Relaxed structures: monolayer PtSe2 on Pt3Sn(111)

The learned potential PET-MAD placed the sheet on the contact. DFT then relaxed the sheet and the contact's outer planes.

The sheet on a slab of the contact (Pt43Se14Sn12), relaxed in r2SCAN+rVV10:
69
Lattice="-1.8422 9.5725 0 -7.3689 -6.3816 0 0 0 26.54" pbc="T T F"
Sn -2.763 -0.532 7.022
Sn -6.448 3.723 7.022
Sn -0.921 4.786 7.022
Pt -6.448 -3.723 7.262
Pt -3.684 -3.191 7.262
Pt -5.527 -1.064 7.262
Pt 0 0 7.262
Pt -7.369 1.064 7.262
Pt -4.606 1.595 7.262
Pt -1.842 2.127 7.262
Pt -3.684 4.254 7.262
Pt -2.763 6.913 7.262
Sn -5.834 0.532 9.475
Sn -0.307 1.595 9.475
Sn -3.991 5.85 9.475
Pt -4.913 -4.254 9.574
Pt -6.755 -2.127 9.574
Pt -3.991 -1.595 9.574
Pt -1.228 -1.064 9.574
Pt -3.07 1.064 9.574
Pt -7.676 2.659 9.574
Pt -4.913 3.191 9.574
Pt -2.149 3.723 9.574
Pt -1.228 6.382 9.574
Pt -6.141 -5.318 11.87
Sn -5.22 -2.659 11.923
Pt -2.456 -2.127 11.87
Pt -7.062 -0.532 11.87
Pt -4.299 0 11.87
Pt -1.535 0.532 11.87
Pt -6.141 2.127 11.87
Sn -3.377 2.659 11.923
Pt -0.614 3.191 11.87
Pt -5.22 4.786 11.87
Pt -2.456 5.318 11.87
Sn -1.535 7.977 11.923
Sn -2.763 -0.531 14.099
Sn -6.447 3.724 14.095
Pt -3.715 -3.159 14.172
Pt -4.562 1.608 14.172
Sn -0.92 4.787 14.2
Pt -1.853 9.531 14.172
Pt -6.472 -3.809 14.294
Pt -5.551 -1.071 14.307
Pt -7.28 1.087 14.294
Pt -1.837 2.154 14.307
Pt -3.747 4.32 14.294
Pt -2.742 6.896 14.307
Se -6.472 -4.685 16.728
Se -4.719 -1.604 16.713
Se -6.518 1.528 16.727
Se -2.715 1.704 16.713
Se -4.508 4.763 16.727
Se -2.694 7.888 16.712
Se -8.289 -1.592 17.003
Pt -6.447 3.726 17.984
Pt -4.629 0.526 18.053
Pt -0.915 0.562 18.053
Pt -4.584 6.9 18.053
Pt -6.446 -2.676 18.191
Pt -8.27 0.546 18.19
Pt -2.78 3.737 18.191
Se -4.555 -3.763 19.388
Se -2.762 -0.528 19.351
Se -4.667 2.642 19.387
Se -8.276 2.727 19.388
Se -6.385 -0.51 19.511
Se -0.935 2.601 19.512
Se -2.808 5.897 19.51

The sheet on a slab of the contact (Pt52Se14Sn15), relaxed in r2SCAN+rVV10:
81
Lattice="-1.8422 9.5725 0 -7.3689 -6.3816 0 0 0 28.8998" pbc="T T F"
Sn -5.22 -2.659 7.012
Sn -3.377 2.659 7.012
Sn -1.535 7.977 7.012
Pt -6.141 -5.318 7.285
Pt -2.456 -2.127 7.285
Pt -7.062 -0.532 7.285
Pt -4.299 0 7.285
Pt -1.535 0.532 7.285
Pt -6.141 2.127 7.285
Pt -0.614 3.191 7.285
Pt -5.22 4.786 7.285
Pt -2.456 5.318 7.285
Sn -2.763 -0.532 9.515
Sn -6.448 3.723 9.515
Sn -0.921 4.786 9.515
Pt -6.448 -3.723 9.589
Pt -3.684 -3.191 9.589
Pt -5.527 -1.064 9.589
Pt 0 0 9.589
Pt -7.369 1.064 9.589
Pt -4.606 1.595 9.589
Pt -1.842 2.127 9.589
Pt -3.684 4.254 9.589
Pt -2.763 6.913 9.589
Pt -4.913 -4.254 11.909
Pt -6.755 -2.127 11.909
Pt -3.991 -1.595 11.909
Pt -1.228 -1.064 11.909
Sn -5.834 0.532 11.863
Pt -3.07 1.064 11.909
Sn -0.307 1.595 11.863
Pt -7.676 2.659 11.909
Pt -4.913 3.191 11.909
Pt -2.149 3.723 11.909
Sn -3.991 5.85 11.863
Pt -1.228 6.382 11.909
Pt -6.141 -5.318 14.215
Pt -2.456 -2.127 14.215
Pt -7.062 -0.532 14.215
Pt -4.299 0 14.215
Pt -1.535 0.532 14.215
Pt -6.141 2.127 14.215
Pt -0.614 3.191 14.215
Pt -5.22 4.786 14.215
Pt -2.456 5.318 14.215
Sn -5.22 -2.659 14.29
Sn -3.377 2.659 14.29
Sn -1.535 7.977 14.29
Sn -2.763 -0.532 16.45
Pt -5.582 -1.117 16.528
Pt -1.861 2.202 16.529
Sn -0.921 4.786 16.459
Pt -2.69 6.89 16.528
Pt -4.6 1.469 16.649
Sn -6.449 3.722 16.57
Pt -6.402 -3.776 16.652
Pt -0.112 0.057 16.65
Pt -7.346 1.129 16.651
Pt -3.754 4.24 16.651
Pt -5.42 6.449 16.65
Se -6.382 -2.759 19.072
Se -0.825 0.5 19.093
Se -8.239 0.632 19.07
Se -4.629 0.622 19.092
Se -2.877 3.708 19.069
Se -4.675 6.84 19.092
Se -6.447 3.718 19.362
Pt -2.763 -0.537 20.349
Pt -6.44 -0.512 20.416
Pt -0.902 2.637 20.417
Pt -2.786 5.839 20.415
Pt -4.604 2.633 20.55
Pt -4.586 -3.716 20.55
Pt -8.307 2.665 20.551
Se -0.92 4.782 21.709
Se -4.589 -1.539 21.752
Se -2.717 1.546 21.752
Se -2.823 7.955 21.752
Se -6.492 -4.746 21.872
Se -6.463 1.529 21.871
Se -4.541 4.799 21.87
